Relaxed surfaces of ZnGaLiSi3S3 (Pmc21)

Miller indices refer to the conventional cell with roughly a = 3.8 Å, b = 60.3 Å, c = 6.3 Å. A slab's termination, or an adsorbate's site, needn't be the most stable one. Unless it was free, the lattice is the bulk crystal's, which may come from another functional.

A (132) slab (40 Ga, 40 Li, 120 S, 120 Si and 40 Zn atoms), relaxed in r2SCAN+rVV10 with the first 133 atoms held:
360
Lattice="9.8215 0 0 -1.1166 60.6202 0 0 0 26.0417" pbc="T T F"
S 1.403 14.769 10.835
Ga 0.933 19.488 10.834
Zn 2.814 1.401 10.934
Si 3.941 39.577 10.949
Li 4.319 11.401 10.988
Si 2.998 25.02 11.028
Si 2.491 29.501 10.953
Si 4.449 35.076 11.022
Li 0.293 52.01 11.001
Ga 8.745 41.697 11.075
S 4.768 8.995 11.241
Si 5.95 21.578 11.215
Si 7.402 31.653 11.212
S 0.754 49.647 11.275
S 2.213 59.782 11.288
S 6.352 19.451 11.445
S 8.24 1.293 11.545
Zn 7.777 5.776 11.524
S -0.138 11.429 11.54
Li 9.223 15.871 11.518
Si -0.465 39.44 11.543
Ga 3.76 46.37 11.547
Zn 5.147 56.426 11.465
Si 7.907 29.388 11.551
S 5.66 52.083 11.563
Ga 2.784 7.904 11.68
S 4.343 41.589 11.677
Zn 0.25 58.618 11.745
Li 4.314 18.156 11.794
Si 1.544 21.57 11.824
Si 1.042 26.056 11.756
Si 2.996 31.621 11.82
Si 2.492 36.124 11.751
Ga 8.673 48.444 11.8
Si 5.951 28.201 12.012
Si 7.413 38.249 12.02
S 3.345 5.672 12.092
S 4.771 15.761 12.059
S 0.76 56.386 12.093
S -0.606 46.281 12.196
Ga 3.676 53.039 12.249
Zn 6.278 2.315 12.265
Ga 7.781 12.473 12.335
S -0.138 18.081 12.341
Si 7.909 35.989 12.348
Li 2.305 42.764 12.324
S 8.276 7.818 12.373
Si 6.458 25.933 12.354
S 4.305 48.381 12.449
S 5.674 58.51 12.353
Zn 1.353 4.511 12.512
Si 1.04 32.665 12.55
Ga 2.867 14.548 12.581
Si -0.399 22.614 12.57
Si 1.546 28.173 12.621
Si 3.008 38.249 12.631
Li 7.214 45.049 12.597
Zn 8.669 55.142 12.601
Si 4.501 24.742 12.813
Si 5.953 34.81 12.81
S 1.88 2.276 12.881
S 7.675 42.707 12.873
S -0.653 52.958 12.942
S 3.412 12.381 12.98
S 6.787 4.401 13.132
Li 6.32 8.91 13.11
Si 6.456 32.548 13.148
S 2.762 45.027 13.15
Li 2.31 49.517 13.143
Zn 3.706 59.533 13.066
S 8.323 14.481 13.233
Ga 7.853 19.2 13.232
Si 5.017 22.469 13.164
S 4.238 55.109 13.178
Zn 9.734 1.113 13.331
Si 1.04 39.288 13.346
Li 1.418 11.113 13.385
Si 0.096 24.731 13.425
Si -0.411 29.213 13.35
Si 1.548 34.788 13.42
Li 7.212 51.722 13.398
Ga 5.844 41.409 13.473
S 1.866 8.707 13.638
Si 3.049 21.289 13.612
Si 4.5 31.365 13.609
S 7.674 49.359 13.673
S -0.689 59.493 13.686
S 3.45 19.163 13.842
S 5.338 1.004 13.942
Zn 4.875 5.488 13.921
S 6.782 11.141 13.937
Li 6.322 15.583 13.915
Si 5.006 29.1 13.949
Si 6.455 39.152 13.94
Ga 0.858 46.082 13.944
Zn 2.246 56.138 13.862
S 2.759 51.794 13.96
Ga -0.118 7.615 14.078
Si -0.41 35.835 14.148
S 1.441 41.3 14.074
Zn 7.17 58.329 14.143
Li 1.412 17.867 14.191
Si 8.464 21.281 14.222
Si 7.962 25.767 14.154
Si 0.095 31.333 14.217
Ga 5.772 48.156 14.197
Si 3.049 27.913 14.41
Si 4.512 37.96 14.417
S 0.444 5.383 14.489
S 1.869 15.473 14.456
S 7.679 56.097 14.49
S 6.314 45.993 14.593
Ga 0.775 52.75 14.646
Zn 3.376 2.027 14.662
Ga 4.879 12.185 14.732
S 6.782 17.793 14.738
Si 5.007 35.701 14.745
Li -0.597 42.475 14.721
S 5.374 7.529 14.77
Si 3.557 25.644 14.751
S 1.403 48.093 14.846
S 2.772 58.221 14.75
Zn 8.273 4.222 14.91
Si 7.96 32.377 14.947
Ga -0.035 14.26 14.978
Si 6.521 22.326 14.967
Si 8.466 27.884 15.018
Si 0.106 37.96 15.028
Li 4.313 44.76 14.994
Zn 5.768 54.854 14.998
Si 1.599 24.454 15.21
Si 3.051 34.522 15.207
S 4.773 42.418 15.27
Si 7.175 21.799 7.02
Si 4.284 39.31 7.231
S 7.084 56.036 7.295
S 1.965 59.354 7.31
S 1.185 15.613 7.431
Si 2.828 29.271 7.389
S 6.148 19.767 7.515
Si 0.34 25.766 7.571
Si 1.799 35.811 7.558
S 8.874 6.936 7.725
S 5.111 9.63 7.668
Li 7.514 43.477 7.731
S 1.119 49.942 7.673
Si 7.059 28.064 7.758
S 4.921 47.761 7.843
Si 3.755 37.164 7.927
S 7.807 2.982 7.97
Li 2.985 17.132 8.048
Si 2.274 27.108 7.984
Si 8.442 37.999 8.008
Ga 8.573 54.46 8.02
Si 6.049 23.559 8.129
S 3.648 43.251 8.051
S 4.91 53.255 8.055
S 2.793 5.213 8.163
S 8.964 12.814 8.174
S 8.155 45.616 8.173
Zn 5.055 55.469 8.233
Zn 7.569 5.158 8.346
S 4.594 15.26 8.299
Li 3.563 45.628 8.291
Li 2.965 51.494 8.25
Zn 2.094 3.218 8.371
Li 2.932 9.739 8.412
Li 6.697 11.44 8.374
Ga 9.106 14.993 8.401
Si 5.239 29.616 8.39
Si 7.883 33.369 8.382
Si 6.563 39.51 8.403
Li 8.765 49.927 8.378
S 0.431 55.846 8.368
Si 7.562 35.773 8.527
Zn 0.26 59.68 8.521
Si 0.722 23.679 8.577
Si 6.108 25.886 8.553
Si 2.141 33.767 8.646
Si 0.309 32.219 8.69
S 8.183 8.613 8.791
Ga 2.615 14.393 8.77
Ga 4.37 20.176 8.818
Si 8.849 21.99 8.752
S 5.279 60.07 8.752
Zn 6.203 1.654 8.904
S -0.212 19.925 8.873
S 2.641 12.127 9.038
Si 1.044 29.752 8.983
Si 2.546 39.582 9.009
Ga 2.185 41.992 9.021
S 4.205 49.339 9.019
S 8.378 52.489 8.984
Zn 0.873 6.241 9.11
S 7.264 41.514 9.061
Zn 3.225 59.038 9.138
S 1.21 1.459 9.199
Ga 6.577 46.765 9.165
Zn 8.216 56.795 9.209
Ga 5.854 8.355 9.262
Li 7.514 18.8 9.3
Si 5.982 31.891 9.271
Si 5.406 36.337 9.35
Si 3.965 26.366 9.386
Ga 1.9 48.794 9.368
Si 4.489 22.397 9.462
Si 8.761 28.483 9.475
Si 0.431 38.434 9.549
S 7.702 16.193 9.619
S 3.744 56.711 9.645
S 6.096 6.057 9.788
S 1.598 8.267 9.843
S 3.007 18.628 9.814
Li 5.23 42.969 9.843
Ga 6.335 53.188 9.752
Zn 9.107 2.642 9.868
Ga 0.632 12.618 9.897
Si -0.368 26.199 9.851
Si 1.08 36.141 9.852
Li 0.003 45.417 9.934
S 2.152 46.585 9.881
S 7.399 48.754 9.998
S 8.57 58.88 9.989
Zn 4.143 4.861 10.055
Si 2.349 22.998 10.145
Si 3.929 32.976 10.066
Ga 5.795 14.889 10.195
Zn 1.824 55.365 10.16
Si 4.45 28.481 10.266
Si 5.874 38.421 10.314
S 4.75 2.619 10.426
Si 7.433 25.059 10.388
Si 8.856 35.121 10.421
S 0.665 43.034 10.399
S 6.321 12.713 10.536
S 2.299 53.183 10.507
Zn 6.498 59.838 10.627
S 9.725 4.753 10.706
S 5.602 45.342 10.742
Li 9.439 9.108 10.789
Si 7.932 22.759 10.764
Si -0.478 32.85 10.789
S 7.114 55.34 10.804
Li 5.5 49.72 10.935
S 0.475 12.107 15.31
Li -0.596 49.156 15.317
S 8.862 1.983 15.361
Zn 0.773 59.126 15.409
S 3.848 4.101 15.466
Si 2.043 22.195 15.543
S -0.052 44.693 15.527
Li 3.386 8.604 15.617
S 5.302 14.264 15.608
Ga 5.03 19.008 15.585
Si 3.596 32.28 15.561
S 6.418 52.618 15.586
S 1.196 54.835 15.588
Si 6.483 28.928 15.73
Si 7.923 38.973 15.709
Zn 6.779 1.019 15.814
Si 7.109 24.413 15.856
Si 1.639 31.04 15.947
Si 8.613 34.414 15.906
Ga 2.992 41.015 15.897
Li 4.323 51.444 15.897
S 8.905 8.423 16.063
S 4.69 49.067 16.105
S 6.08 59.295 16.08
Si -0.032 21.167 16.181
S 2.48 0.652 16.259
Zn 1.964 5.142 16.328
S 3.901 10.874 16.286
Ga 7.814 45.556 16.292
S 0.194 51.391 16.33
Ga 6.886 7.5 16.435
S 0.687 19.07 16.374
Si 2.078 28.746 16.375
Si 3.499 38.707 16.403
S 8.233 41.005 16.448
Zn -0.942 55.617 16.431
Li 3.173 15.302 16.569
Si 5.169 25.504 16.609
Si 6.584 35.479 16.629
Ga 2.799 47.772 16.609
Li 8.369 17.626 16.676
Si 5.587 21.08 16.657
Si 6.981 31.036 16.666
Zn 4.072 58.133 16.708
S 7.291 5.141 16.782
S 8.783 15.207 16.801
Li 8.956 10.885 16.892
Ga 7.074 13.763 16.861
Si -0.04 27.725 16.936
Si 1.407 37.607 16.936
Zn 2.951 54.397 16.935
S 4.709 55.877 16.852
S 8.11 47.804 16.98
Ga 2.038 12.021 17.149
S 3.36 45.682 17.106
S -0.263 57.792 17.069
Zn 0.572 1.651 17.21
S 3.862 17.789 17.226
Si 0.789 25.473 17.206
Si 2.182 35.4 17.24
Ga 8.099 52.212 17.207
S 2.489 7.107 17.344
Li 1.509 44.154 17.29
Si 3.533 22.017 17.383
Si 8.8 24.019 17.417
Zn 5.141 4.067 17.461
Ga 2.556 19.696 17.52
Si 4.925 32.03 17.512
Si 7.331 37.605 17.494
Li 6.042 41.837 17.517
Zn 7.841 59.292 17.45
Si 5.815 27.636 17.561
Zn 4.297 0.483 17.709
Si 0.344 33.973 17.734
S 1.802 41.813 17.736
Zn 5.769 53.912 17.732
S 5.954 1.939 17.803
Zn 9.104 4.543 17.765
Li 0.748 8.561 17.893
Ga 0.127 40.282 17.872
S 6.855 44.407 17.918
Li 5.507 10.563 18.037
Si 7.477 20.655 17.993
Si 3.622 24.402 18.014
Si 8.705 30.148 18.045
Li 6.232 48.915 17.985
S 1.199 3.711 18.104
Si 0.825 31.588 18.084
Si 5.137 38.319 18.115
Li 2.018 51.183 18.08
S 3.812 52.728 18.104
Ga 4.458 6.315 18.151
S 7.328 12.138 18.224
S 2.234 13.952 18.158
Si 3.515 28.136 18.231
Ga -0.387 49.081 18.165
S 8.033 54.3 18.16
Si 3.099 30.509 18.317
Si 4.278 35.878 18.296
S 5.967 8.068 18.402
Si 9.307 21.981 18.388
Ga 5.42 46.289 18.443
Si 5.762 34.14 18.502
S 1.775 48.863 18.518
Zn 0.861 59.308 18.465
S 0.903 10.694 18.559
S 3.1 59.053 18.641
S 7.678 18.72 18.739
Si -0.255 38.033 18.701
Li 0.074 12.975 18.819
Li 5.531 17.971 18.821
Si 8.16 27.976 18.777
S 0.164 0.058 18.882
S 7.912 50.643 18.872
Si 2.296 26.009 19.026
S 5.107 39.993 19.29

A (051) slab (32 Ga, 32 Li, 96 S, 96 Si and 32 Zn atoms), relaxed in r2SCAN+rVV10 with the first 106 atoms held:
288
Lattice="7.5496 0 0 0 67.8894 0 0 0 25.0635" pbc="T T F"
Li 1.887 8.313 10.6
Li 5.662 8.313 10.6
Si 1.887 31.054 10.571
Si 5.662 31.054 10.571
S 0 57.533 10.555
S 3.775 57.533 10.555
S 0 9.779 10.794
S 3.775 9.779 10.794
Ga 0 55.206 10.779
Ga 3.775 55.206 10.779
S 1.887 16.117 10.87
S 5.662 16.117 10.87
Si 1.887 28.731 10.892
Si 5.662 28.731 10.892
Si 0 35.055 11.137
Si 3.775 35.055 11.137
Zn 1.887 61.541 11.076
Zn 5.662 61.541 11.076
Li 1.887 13.752 11.292
Li 5.662 13.752 11.292
Si 1.887 36.409 11.322
Si 5.662 36.409 11.322
S 0 62.887 11.275
S 3.775 62.887 11.275
S 0 42.643 11.424
S 3.775 42.643 11.424
S 1.887 1.257 11.548
S 5.662 1.257 11.548
Si 0 20.331 11.732
Si 3.775 20.331 11.732
Si 0 40.505 11.832
Si 3.775 40.505 11.832
Li 1.887 46.814 11.753
Li 5.662 46.814 11.753
Zn 1.887 66.85 11.848
Zn 5.662 66.85 11.848
Si 1.887 21.696 11.931
Si 5.662 21.696 11.931
S 0 48.254 11.972
S 3.775 48.254 11.972
S 1.887 54.678 11.994
S 5.662 54.678 11.994
Ga 0 5.246 12.051
Ga 3.775 5.246 12.051
Si 0 28.104 12.111
Si 3.775 28.104 12.111
S 1.887 6.546 12.312
S 5.662 6.546 12.312
Si 0 25.784 12.432
Si 3.775 25.784 12.432
Li 1.887 52.262 12.464
Li 5.662 52.262 12.464
S 0 13.108 12.599
S 3.775 13.108 12.599
Si 1.887 32.106 12.673
Si 5.662 32.106 12.673
Zn 0 58.608 12.691
Zn 3.775 58.608 12.691
Ga 0 10.854 12.82
Ga 3.775 10.854 12.82
S 1.887 59.982 12.787
S 5.662 59.982 12.787
Si 0 33.464 12.856
Si 3.775 33.464 12.856
Li 1.887 17.246 13.014
Li 5.662 17.246 13.014
Si 1.887 39.888 13.066
Si 5.662 39.888 13.066
S 0 66.244 13.066
S 3.775 66.244 13.066
S 0 18.774 13.252
S 3.775 18.774 13.252
Si 1.887 37.552 13.376
Si 5.662 37.552 13.376
Zn 0 63.937 13.361
Zn 3.775 63.937 13.361
Ga 0 43.761 13.488
Ga 3.775 43.761 13.488
S 1.887 45.115 13.452
S 5.662 45.115 13.452
Zn 1.887 2.362 13.591
Zn 5.662 2.362 13.591
Si 1.887 25.161 13.649
Si 5.662 25.161 13.649
S 0 3.732 13.832
S 3.775 3.732 13.832
S 0 51.583 13.778
S 3.775 51.583 13.778
S 1.887 10.177 13.969
S 5.662 10.177 13.969
Si 1.887 22.849 13.982
Si 5.662 22.849 13.982
Ga 0 49.323 13.996
Ga 3.775 49.323 13.996
Si 0 29.152 14.215
Si 3.775 29.152 14.215
Li 1.887 55.677 14.21
Li 5.662 55.677 14.21
Li 1.887 7.792 14.4
Li 5.662 7.792 14.4
Si 1.887 30.514 14.396
Si 5.662 30.514 14.396
S 0 57.082 14.367
S 3.775 57.082 14.367
S 1.887 63.335 14.587
S 5.662 63.335 14.587
S 0.001 10.327 7.061
S 3.776 10.327 7.061
S 1.887 57.315 7.101
S 5.662 57.315 7.101
Si 0.003 30.504 7.19
Si 3.779 30.491 7.268
Si 1.244 37.132 7.316
Si 6.318 37.133 7.313
S 0 63.536 7.376
S 3.775 63.535 7.375
S 7.548 16.013 7.566
S 3.775 16.104 7.553
Zn 0 56.204 7.565
Zn 3.775 56.204 7.565
Si 6.277 22.471 7.846
Si 1.883 29.329 7.849
S 1.891 42.251 7.768
S 5.673 42.251 7.77
Li 1.923 14.781 7.885
Li 5.626 14.78 7.887
Si 1.237 22.457 7.872
Si 5.677 29.334 7.866
Ga 0.001 8.407 7.955
Ga 3.776 8.406 7.954
S 0 0.974 8.166
S 3.775 0.974 8.164
Si 1.793 35.122 8.23
Si 5.777 35.117 8.222
S 0 48.785 8.244
S 3.775 48.786 8.244
Zn 0 61.547 8.24
Zn 3.775 61.547 8.239
Ga 0.007 41.086 8.339
Ga 3.782 41.088 8.316
S 1.889 7.185 8.363
S 5.663 7.185 8.363
Si 0.013 25.791 8.391
Zn 1.887 67.691 8.586
Zn 5.662 67.691 8.586
S 0 54.252 8.722
S 3.775 54.252 8.722
Si 1.829 20.463 8.846
Si 5.727 20.477 8.845
Si 1.73 27.3 8.884
Si 5.842 27.293 8.882
Si 3.787 34.109 8.95
Li 1.887 52.971 8.924
Li 5.662 52.971 8.925
Li 1.887 4.833 8.984
Li 5.66 4.833 8.984
Si 0.008 33.898 9.035
S 1.887 60.466 8.992
S 5.662 60.466 8.992
Ga 0.001 11.378 9.096
Ga 3.775 11.375 9.098
Ga 3.773 46.863 9.15
Ga 7.549 46.862 9.15
S 1.889 12.664 9.183
S 5.661 12.664 9.183
Si 3.785 26.307 9.171
Si 0.001 31.587 9.296
Si 3.775 31.723 9.289
Zn 1.887 58.152 9.264
Zn 5.662 58.152 9.264
Zn 0 64.419 9.442
Zn 3.775 64.418 9.441
Si 1.874 37.896 9.495
Si 5.699 37.894 9.494
Ga 0 16.714 9.627
Ga 3.775 16.83 9.612
Si 0 19.239 9.615
Si 3.78 19.371 9.55
S 1.886 45.656 9.569
S 5.661 45.657 9.573
Si 3.789 39.231 9.772
Si 0.011 39.258 9.842
S 1.888 65.79 9.805
S 5.662 65.79 9.805
S 3.774 4.177 10.089
S 7.549 4.179 10.086
Si 1.797 23.133 10.102
Si 5.751 23.125 10.093
Li 5.665 43.249 10.068
Li 1.888 43.251 10.068
Zn 0 1.859 10.297
Zn 3.775 1.856 10.295
Ga 0.001 49.811 10.287
Ga 3.775 49.811 10.288
Si 3.778 24.369 10.359
Si 7.546 24.6 10.4
S 1.888 51.111 10.378
S 5.663 51.111 10.378
S 1.884 15.446 14.622
S 5.661 15.445 14.621
Ga 3.773 14.037 14.726
Ga 7.547 14.033 14.727
Si 7.548 36.941 14.659
Si 3.746 36.954 14.664
Si 3.749 34.608 14.938
Si 7.288 34.613 14.947
Zn 1.888 60.921 14.945
Zn 5.662 60.921 14.945
S 1.889 48.6 15.105
S 5.664 48.553 15.095
Si 0.004 22.183 15.193
Si 3.779 22.193 15.194
Si 2.035 40.863 15.193
Zn 0 67.195 15.158
Zn 3.775 67.174 15.204
S 1.894 0.737 15.27
S 5.655 0.737 15.27
Si 5.814 40.877 15.26
Si 0.148 42.226 15.344
Si 3.885 42.231 15.35
Ga 0.013 19.768 15.396
Ga 3.793 19.779 15.399
S 0 7.143 15.57
S 3.775 7.075 15.586
Si 1.734 33.733 15.7
Li 5.71 46.144 15.682
Li 1.923 46.292 15.742
Si 5.559 26.119 15.795
S 1.888 53.87 15.819
S 5.663 53.871 15.818
Si 1.771 26.224 15.851
Ga 0 52.496 15.944
Ga 3.775 52.496 15.944
Zn 3.774 4.767 16.036
Si 3.709 27.544 15.954
Si 7.411 27.584 15.971
Zn 0 4.914 16.111
Li 1.892 11.527 16.142
Li 5.655 11.527 16.141
S 0 60.498 16.159
S 3.775 60.498 16.16
Si 2.365 38.842 16.313
Si 6.148 38.802 16.334
Ga 0 58.228 16.345
Ga 3.775 58.228 16.345
Zn 1.884 64.798 16.291
Zn 5.665 64.798 16.291
Si 5.511 34.266 16.443
S 3.773 12.804 16.51
S 7.548 12.789 16.504
Li 1.914 16.708 16.512
Li 5.684 16.7 16.516
S 1.903 19.043 16.533
S 5.676 19.037 16.534
Si 1.834 31.545 16.542
Si 5.389 31.926 16.469
Zn 1.336 2.251 16.775
Zn 6.214 2.251 16.775
Si 3.095 43.818 16.831
Si 0.113 23.777 16.882
Si 3.905 23.794 16.876
Si 4.209 37.611 16.946
Si 0.816 43.777 16.907
Si 0.461 37.599 16.95
S 0 65.836 16.998
S 3.775 65.81 17.023
Si 7.247 30.747 17.104
S 0.018 45.639 17.133
S 3.865 45.67 17.15
Li 5.663 49.97 17.118
Ga 0 8.608 17.188
Ga 3.774 8.567 17.172
Li 1.888 49.976 17.152
S 1.899 4.284 17.31
S 5.65 4.284 17.31
Si 4.565 29.142 17.414
Li 1.889 55.403 17.531
Li 5.664 55.403 17.531
S 1.887 57.685 17.589
S 5.662 57.685 17.589
S 3.781 51.166 17.654
S 7.545 51.167 17.654
Si 1.988 24.821 17.752
Si 5.768 24.82 17.79
S 1.896 9.503 17.988
S 5.652 9.504 17.988
Si 6.794 28.692 17.973
Si 3.707 31.197 17.972

A (051) slab (32 Ga, 32 Li, 96 S, 96 Si and 32 Zn atoms), relaxed in r2SCAN+rVV10 with the first 106 atoms held:
288
Lattice="7.5496 0 0 0 67.8894 0 0 0 25.0635" pbc="T T F"
Li 1.887 8.313 10.6
Li 5.662 8.313 10.6
Si 1.887 31.054 10.571
Si 5.662 31.054 10.571
S 0 57.533 10.555
S 3.775 57.533 10.555
S 0 9.779 10.794
S 3.775 9.779 10.794
Ga 0 55.206 10.779
Ga 3.775 55.206 10.779
S 1.887 16.117 10.87
S 5.662 16.117 10.87
Si 1.887 28.731 10.892
Si 5.662 28.731 10.892
Si 0 35.055 11.137
Si 3.775 35.055 11.137
Zn 1.887 61.541 11.076
Zn 5.662 61.541 11.076
Li 1.887 13.752 11.292
Li 5.662 13.752 11.292
Si 1.887 36.409 11.322
Si 5.662 36.409 11.322
S 0 62.887 11.275
S 3.775 62.887 11.275
S 0 42.643 11.424
S 3.775 42.643 11.424
S 1.887 1.257 11.548
S 5.662 1.257 11.548
Si 0 20.331 11.732
Si 3.775 20.331 11.732
Si 0 40.505 11.832
Si 3.775 40.505 11.832
Li 1.887 46.814 11.753
Li 5.662 46.814 11.753
Zn 1.887 66.85 11.848
Zn 5.662 66.85 11.848
Si 1.887 21.696 11.931
Si 5.662 21.696 11.931
S 0 48.254 11.972
S 3.775 48.254 11.972
S 1.887 54.678 11.994
S 5.662 54.678 11.994
Ga 0 5.246 12.051
Ga 3.775 5.246 12.051
Si 0 28.104 12.111
Si 3.775 28.104 12.111
S 1.887 6.546 12.312
S 5.662 6.546 12.312
Si 0 25.784 12.432
Si 3.775 25.784 12.432
Li 1.887 52.262 12.464
Li 5.662 52.262 12.464
S 0 13.108 12.599
S 3.775 13.108 12.599
Si 1.887 32.106 12.673
Si 5.662 32.106 12.673
Zn 0 58.608 12.691
Zn 3.775 58.608 12.691
Ga 0 10.854 12.82
Ga 3.775 10.854 12.82
S 1.887 59.982 12.787
S 5.662 59.982 12.787
Si 0 33.464 12.856
Si 3.775 33.464 12.856
Li 1.887 17.246 13.014
Li 5.662 17.246 13.014
Si 1.887 39.888 13.066
Si 5.662 39.888 13.066
S 0 66.244 13.066
S 3.775 66.244 13.066
S 0 18.774 13.252
S 3.775 18.774 13.252
Si 1.887 37.552 13.376
Si 5.662 37.552 13.376
Zn 0 63.937 13.361
Zn 3.775 63.937 13.361
Ga 0 43.761 13.488
Ga 3.775 43.761 13.488
S 1.887 45.115 13.452
S 5.662 45.115 13.452
Zn 1.887 2.362 13.591
Zn 5.662 2.362 13.591
Si 1.887 25.161 13.649
Si 5.662 25.161 13.649
S 0 3.732 13.832
S 3.775 3.732 13.832
S 0 51.583 13.778
S 3.775 51.583 13.778
S 1.887 10.177 13.969
S 5.662 10.177 13.969
Si 1.887 22.849 13.982
Si 5.662 22.849 13.982
Ga 0 49.323 13.996
Ga 3.775 49.323 13.996
Si 0 29.152 14.215
Si 3.775 29.152 14.215
Li 1.887 55.677 14.21
Li 5.662 55.677 14.21
Li 1.887 7.792 14.4
Li 5.662 7.792 14.4
Si 1.887 30.514 14.396
Si 5.662 30.514 14.396
S 0 57.082 14.367
S 3.775 57.082 14.367
S 1.887 63.335 14.587
S 5.662 63.335 14.587
S 0 10.331 7.06
S 3.775 10.331 7.06
S 1.887 57.314 7.099
S 5.662 57.314 7.099
Si 0.012 30.509 7.19
Si 3.787 30.487 7.262
Si 1.241 37.131 7.315
Si 6.315 37.135 7.312
S 0 63.532 7.382
S 3.775 63.53 7.381
S -0.001 16.023 7.566
S 3.775 16.103 7.555
Zn 0 56.202 7.564
Zn 3.775 56.202 7.564
Si 6.285 22.473 7.847
Si 1.891 29.328 7.845
S 1.89 42.251 7.769
S 5.671 42.251 7.769
Ga 3.774 8.408 7.95
Li 1.918 14.779 7.893
Li 5.631 14.778 7.893
Si 1.245 22.465 7.861
Si 5.687 29.334 7.863
Ga 7.549 8.409 7.952
S 0 0.977 8.166
S 3.775 0.977 8.165
Si 1.791 35.119 8.224
Si 5.775 35.117 8.22
S 0 48.786 8.244
S 3.775 48.786 8.244
Zn 0 61.541 8.248
Zn 3.775 61.54 8.247
Ga 0.006 41.085 8.34
Ga 3.781 41.089 8.319
S 1.887 7.188 8.357
S 5.661 7.188 8.358
Si 0.011 25.791 8.389
Zn 1.887 67.7 8.588
Zn 5.662 67.7 8.588
S 0 54.252 8.722
S 3.775 54.252 8.722
Si 1.824 20.471 8.843
Si 5.73 20.479 8.845
Si 1.727 27.3 8.884
Si 5.84 27.293 8.882
Si 3.785 34.109 8.949
Li 1.888 52.968 8.921
Li 5.662 52.968 8.922
Li 1.888 4.838 8.988
Li 5.661 4.838 8.988
Si 0.006 33.9 9.035
S 1.887 60.462 8.991
S 5.662 60.462 8.991
Ga 0.001 11.377 9.097
Ga 3.775 11.374 9.099
Si 3.783 26.301 9.15
Ga 3.773 46.862 9.148
Ga 7.548 46.862 9.148
S 1.889 12.664 9.184
S 5.661 12.664 9.185
Si 0.001 31.59 9.297
Si 3.775 31.721 9.284
Zn 1.887 58.146 9.264
Zn 5.662 58.146 9.264
Si 3.778 19.376 9.549
Si 1.871 37.895 9.495
Si 5.697 37.893 9.494
Zn 0 64.426 9.452
Zn 3.775 64.425 9.451
Ga 0 16.724 9.63
Ga 3.775 16.835 9.615
Si 0.001 19.239 9.616
S 1.886 45.657 9.569
S 5.66 45.657 9.572
Si 3.786 39.23 9.773
Si 0.008 39.258 9.843
S 1.888 65.791 9.798
S 5.662 65.791 9.798
S 0 4.183 10.082
S 3.775 4.18 10.086
Si 1.799 23.131 10.097
Si 5.749 23.126 10.093
Li 1.887 43.25 10.068
Li 5.665 43.248 10.068
Zn 0 1.865 10.301
Zn 3.775 1.861 10.301
Ga 0.001 49.81 10.288
Ga 3.776 49.81 10.288
Si 3.776 24.375 10.363
Si 7.548 24.6 10.4
S 1.888 51.112 10.378
S 5.663 51.111 10.378
S 1.884 15.447 14.623
S 5.661 15.447 14.622
Ga 3.773 14.038 14.722
Ga 7.547 14.035 14.724
Si 0 36.937 14.657
Si 3.749 36.953 14.663
Si 3.778 34.608 14.942
Si 7.318 34.607 14.946
Zn 1.887 60.929 14.947
Zn 5.662 60.929 14.947
S 1.889 48.602 15.106
S 5.664 48.555 15.096
Si 0.001 22.178 15.194
Si 3.777 22.185 15.195
Si 2.019 40.87 15.193
Zn 0 67.22 15.158
Zn 3.775 67.199 15.204
S 1.897 0.746 15.27
S 5.653 0.746 15.27
Si 5.794 40.89 15.261
Si 0.133 42.232 15.347
Ga 0.005 19.764 15.398
Ga 3.782 19.772 15.401
Si 3.87 42.238 15.353
S 0 7.137 15.567
S 3.775 7.067 15.583
Si 1.766 33.74 15.719
Li 5.703 46.145 15.684
Li 1.921 46.294 15.743
Si 5.603 26.13 15.791
S 1.888 53.87 15.818
S 5.662 53.871 15.817
Si 1.807 26.221 15.856
Ga 0 52.496 15.943
Ga 3.775 52.496 15.943
Zn 3.775 4.748 16.04
Si 3.745 27.544 15.954
Si 7.449 27.591 15.975
Zn 0 4.903 16.121
Li 1.891 11.511 16.15
Li 5.655 11.511 16.15
S 0 60.497 16.158
S 3.775 60.497 16.158
Si 6.088 38.821 16.347
Si 2.313 38.857 16.329
Ga 0 58.229 16.346
Ga 3.775 58.229 16.346
Zn 1.881 64.811 16.285
Zn 5.668 64.811 16.285
Si 5.542 34.257 16.442
S 3.773 12.81 16.511
S 7.548 12.797 16.507
Li 1.909 16.698 16.521
Li 5.681 16.696 16.521
S 1.894 19.035 16.534
S 5.667 19.032 16.535
Si 1.875 31.547 16.549
Si 5.427 31.917 16.466
Zn 1.291 2.224 16.826
Zn 6.258 2.224 16.826
Si 3.088 43.827 16.836
Si 0.037 23.771 16.884
Si 3.825 23.783 16.881
Si 0.809 43.792 16.897
Si 0.405 37.619 16.952
Si 4.159 37.621 16.954
S 0 65.845 16.992
S 3.775 65.812 17.013
Si 7.292 30.753 17.124
S 0.012 45.651 17.138
Li 5.663 49.968 17.12
Ga -0.001 8.595 17.186
Ga 3.774 8.554 17.169
S 3.86 45.679 17.155
Li 1.888 49.974 17.153
S 1.901 4.276 17.301
S 5.649 4.276 17.301
Si 4.602 29.142 17.416
Li 1.889 55.402 17.533
Li 5.664 55.402 17.533
S 1.887 57.683 17.588
S 5.662 57.683 17.588
S 3.781 51.168 17.655
S 7.545 51.168 17.655
Si 1.92 24.811 17.763
Si 5.698 24.817 17.782
S 1.897 9.498 17.984
S 5.652 9.498 17.984
Si 6.833 28.696 17.98
Si 3.747 31.195 17.978
